Relaxed crystal structures

CoSb2 (P21/c), relaxed in r2SCAN:
{"group": "P2_1/c", "cell": {"a": 6.49, "b": 6.379, "c": 6.527, "beta": 116.94}, "sites": [["Co", "4e", 0.2693, 0, 0.2805], ["Sb", "4e", 0.3486, 0.3571, 0.1656], ["Sb", "4e", 0.1474, 0.6393, 0.3687]]}

Co3GeSi5 (P-3m1), relaxed in r2SCAN:
{"group": "P-3m1", "cell": {"a": 3.785, "c": 18.626}, "sites": [["Co", "2d", "1/3", "2/3", 0.0899], ["Co", "2c", 0, 0, 0.2545], ["Co", "2d", "1/3", "2/3", 0.5819], ["Ge", "2d", "1/3", "2/3", 0.9564], ["Si", "2c", 0, 0, 0.1323], ["Si", "2d", "1/3", "2/3", 0.2131], ["Si", "2d", "1/3", "2/3", 0.7054], ["Si", "2c", 0, 0, 0.3779], ["Si", "2d", "1/3", "2/3", 0.4584]]}

Co2GeAs3 (P21), relaxed in r2SCAN:
{"group": "P2_1", "cell": {"a": 6.008, "b": 5.959, "c": 6.008, "beta": 121.84}, "sites": [["Co", "2a", 0.246, 0, 0.0032], ["Co", "2a", 0.7487, 0.0045, 0.5015], ["Ge", "2a", 0.3414, 0.3605, 0.9137], ["As", "2a", 0.6608, 0.6381, 0.5924], ["As", "2a", 0.1608, 0.6351, 0.0877], ["As", "2a", 0.8391, 0.3701, 0.406]]}

Co15Ge4Si26 (C2/m), relaxed in r2SCAN:
{"group": "C2/m", "cell": {"a": 6.545, "b": 11.334, "c": 15.635, "beta": 98}, "sites": [["Co", "4i", 0.6962, 0, 0.1029], ["Co", "8j", 0.7039, 0.3357, 0.1049], ["Co", "4i", 0.1002, 0, 0.3025], ["Co", "8j", 0.1012, 0.3333, 0.3025], ["Co", "2d", 0, 0.5, 0.5], ["Co", "4h", 0, 0.1667, 0.5], ["Ge", "8j", 0.3491, 0.3347, 0.0513], ["Si", "4i", 0.3537, 0, 0.0518], ["Si", "4i", 0.0541, 0, 0.1552], ["Si", "8j", 0.0504, 0.3346, 0.1551], ["Si", "4i", 0.7508, 0, 0.2523], ["Si", "8j", 0.7511, 0.3334, 0.2529], ["Si", "4i", 0.4503, 0, 0.3514], ["Si", "8j", 0.4506, 0.3333, 0.3515], ["Si", "4i", 0.1504, 0, 0.451], ["Si", "8j", 0.1504, 0.3334, 0.451]]}
